Relaxed structures: R-3m BaTiF6(11-20) on F-43m ZnTe(110)

4 cells of BaTiF6(11-20) on 5 of ZnTe(110), with [0001] along [1-1-2]; the film is strained by +3.9% and +3.5% in the plane and −2.2% along its normal. The learned potential PET-MAD placed the film on the substrate, for up to three pairs of terminations. DFT then relaxed up to 6 Å on each side of the interface, with the rest of the substrate held and the rest of the film rigid, and the same atoms of each slab alone.

The strained slab of R-3m BaTiF6(11-20) alone (20 Ba, 120 F and 20 Ti atoms), relaxed in r2SCAN+rVV10:
160
Lattice="4.303 6.0853 0 -12.909 12.1707 0 0 0 30.24" pbc="T T F"
F 1.541 5.233 6.644
F -4.276 6.474 6.646
F 2.178 7.992 6.645
F -7.056 8.278 6.644
F -0.607 9.8 6.643
F -6.432 11.039 6.647
F -9.208 12.838 6.646
F -8.589 15.599 6.645
F -2.705 4.905 7.847
Ti -4.593 5.093 7.815
F 3.747 6.423 7.848
Ti 1.859 6.611 7.815
F -0.027 6.804 7.848
F -4.855 9.476 7.847
Ti -6.744 9.657 7.816
F -2.177 11.368 7.85
F -7.009 14.045 7.85
Ti -8.899 14.218 7.817
F -10.786 14.4 7.85
F -8.632 9.837 7.851
Ba -0.296 3.562 8.057
Ba -2.444 8.133 8.057
Ba -11.053 11.166 8.058
Ba -4.596 12.699 8.058
F 1.727 5.278 9.187
F -4.46 6.425 9.189
F 1.994 7.945 9.189
F -6.87 8.321 9.186
F -0.421 9.843 9.186
F -6.614 10.989 9.19
F -9.023 12.885 9.188
F -8.77 15.553 9.189
F 0.814 2.655 10.277
F -1.4 4.485 10.273
F -1.337 7.219 10.277
F -3.552 9.049 10.273
F -9.942 10.261 10.277
F -3.489 11.783 10.276
F -12.157 12.092 10.273
F -5.703 13.613 10.273
Ba 2.93 4.33 11.472
F 0.498 5.916 11.549
Ba -5.673 7.371 11.472
Ba 0.78 8.893 11.471
F -8.108 8.959 11.548
F -1.654 10.48 11.548
Ba -7.825 11.935 11.472
F -10.26 13.523 11.549
F -1.079 1.219 11.557
Ti 0.785 1.286 11.578
F -3.23 5.783 11.557
Ti -1.367 5.85 11.578
F -5.382 10.348 11.557
Ti -3.518 10.414 11.578
F -7.533 14.912 11.556
Ti -5.669 14.978 11.579
F 0.831 2.656 12.842
F -1.405 4.477 12.839
F -1.32 7.22 12.842
F -3.557 9.041 12.839
F -9.926 10.263 12.842
F -3.472 11.784 12.842
F -12.163 12.084 12.839
F -5.708 13.605 12.839
F 1.81 5.242 13.847
F -6.796 8.285 13.847
F -0.342 9.806 13.847
F -8.947 12.849 13.847
F -4.556 6.462 13.851
F 1.898 7.983 13.851
F -6.707 11.026 13.851
F -8.859 15.59 13.851
F -0.582 0.629 15.134
Ba -0.296 3.569 15.139
Ti -4.596 5.089 15.14
F -2.734 5.193 15.134
F -0.003 6.5 15.147
Ti 1.859 6.611 15.14
Ba -2.447 8.133 15.139
F -8.609 9.543 15.147
Ti -6.747 9.653 15.14
F -4.885 9.757 15.134
F -2.155 11.064 15.147
Ba -11.053 11.175 15.139
Ba -4.599 12.697 15.139
F -10.761 14.107 15.147
Ti -8.899 14.217 15.14
F -7.037 14.321 15.134
F 1.822 5.237 16.429
F -4.548 6.459 16.432
F 1.907 7.981 16.432
F -6.784 8.28 16.429
F -0.329 9.802 16.429
F -6.699 11.023 16.432
F -8.935 12.844 16.429
F -8.851 15.587 16.432
F 0.823 2.659 17.441
F -1.417 4.481 17.437
F -1.329 7.223 17.441
F -3.569 9.045 17.437
F -9.935 10.265 17.441
F -3.48 11.787 17.441
F -12.175 12.088 17.437
F -5.72 13.609 17.437
F -1.079 1.176 18.737
Ti 0.783 1.286 18.73
Ba 2.931 4.329 18.729
F -3.231 5.74 18.737
Ti -1.368 5.85 18.73
F 0.494 5.953 18.725
Ba -5.675 7.372 18.729
Ba 0.78 8.893 18.729
F -8.113 8.996 18.725
F -5.382 10.304 18.737
Ti -3.52 10.414 18.73
F -1.658 10.517 18.725
Ba -7.826 11.936 18.729
F -10.264 13.56 18.725
F -7.534 14.868 18.737
Ti -5.671 14.978 18.73
F 0.791 2.648 20.011
F -1.363 4.481 20.005
F -1.36 7.212 20.011
F -3.514 9.046 20.005
F -9.966 10.255 20.011
F -3.512 11.776 20.011
F -12.12 12.088 20.005
F -5.666 13.61 20.005
F 1.74 5.28 21.065
F -4.481 6.43 21.071
F 1.974 7.951 21.071
F -6.866 8.323 21.065
F -0.411 9.844 21.065
F -6.632 10.994 21.071
F -9.017 12.887 21.065
F -8.784 15.558 21.071
Ba -0.295 3.572 22.248
Ba -2.446 8.136 22.248
Ba -11.052 11.179 22.248
Ba -4.598 12.7 22.248
F -2.7 4.924 22.409
Ti -4.591 5.091 22.434
F 3.755 6.446 22.409
Ti 1.864 6.612 22.434
F -0.029 6.774 22.425
F -4.851 9.488 22.409
Ti -6.742 9.655 22.434
F -8.634 9.817 22.425
F -2.18 11.338 22.425
F -7.003 14.052 22.409
Ti -8.894 14.219 22.434
F -10.786 14.381 22.425
F 1.571 5.232 23.613
F -4.282 6.464 23.618
F 2.173 7.986 23.618
F -7.035 8.275 23.613
F -0.58 9.796 23.613
F -6.433 11.028 23.618
F -9.186 12.839 23.613
F -8.585 15.592 23.618
